Relaxed structures from a DFT study of the Σ9 (111)/(-1-15)[1-10] asymmetric tilt grain boundary in fcc Al

They can include metastable forms and reference structures, such as a clean host or a free molecule. Learned potentials proposed many of the starting structures, and made any amorphous part.

One form of the boundary (Al36), relaxed in r2SCAN:
{"group": "C2/m", "cell": {"a": 14.677, "b": 2.825, "c": 28.371, "beta": 94.68}, "sites": [["Al", "4i", 0.0072, 0.5, 0.6468], ["Al", "4i", 0.0195, 0, 0.1211], ["Al", "4i", 0.0412, 0, 0.2769], ["Al", "4i", 0.0479, 0, 0.5666], ["Al", "4i", 0.0488, 0.5, 0.9596], ["Al", "4i", 0.0828, 0, 0.7984], ["Al", "4i", 0.0889, 0.5, 0.201], ["Al", "4i", 0.0914, 0.5, 0.4857], ["Al", "4i", 0.1192, 0, 0.0416], ["Al", "4i", 0.1345, 0, 0.4034], ["Al", "4i", 0.1433, 0, 0.7078], ["Al", "4i", 0.1483, 0.5, 0.8776], ["Al", "4i", 0.1818, 0.5, 0.3203], ["Al", "4i", 0.1847, 0.5, 0.6233], ["Al", "4i", 0.1896, 0.5, 0.1242], ["Al", "4i", 0.2149, 0, 0.9595], ["Al", "4i", 0.2286, 0, 0.5413], ["Al", "4i", 0.2463, 0.5, 0.7843]]}

One form of the boundary (Al36), relaxed in r2SCAN:
{"group": "C2/m", "cell": {"a": 14.677, "b": 2.825, "c": 28.37, "beta": 94.67}, "sites": [["Al", "4i", 0.0071, 0.5, 0.6467], ["Al", "4i", 0.0195, 0, 0.1209], ["Al", "4i", 0.0411, 0, 0.2767], ["Al", "4i", 0.0479, 0, 0.5665], ["Al", "4i", 0.0488, 0.5, 0.9595], ["Al", "4i", 0.0828, 0, 0.7983], ["Al", "4i", 0.0888, 0.5, 0.2008], ["Al", "4i", 0.0913, 0.5, 0.4856], ["Al", "4i", 0.1192, 0, 0.0414], ["Al", "4i", 0.1345, 0, 0.4033], ["Al", "4i", 0.1433, 0, 0.7077], ["Al", "4i", 0.1483, 0.5, 0.8775], ["Al", "4i", 0.1818, 0.5, 0.3202], ["Al", "4i", 0.1847, 0.5, 0.6232], ["Al", "4i", 0.1895, 0.5, 0.1241], ["Al", "4i", 0.215, 0, 0.9593], ["Al", "4i", 0.2286, 0, 0.5411], ["Al", "4i", 0.2463, 0.5, 0.7841]]}
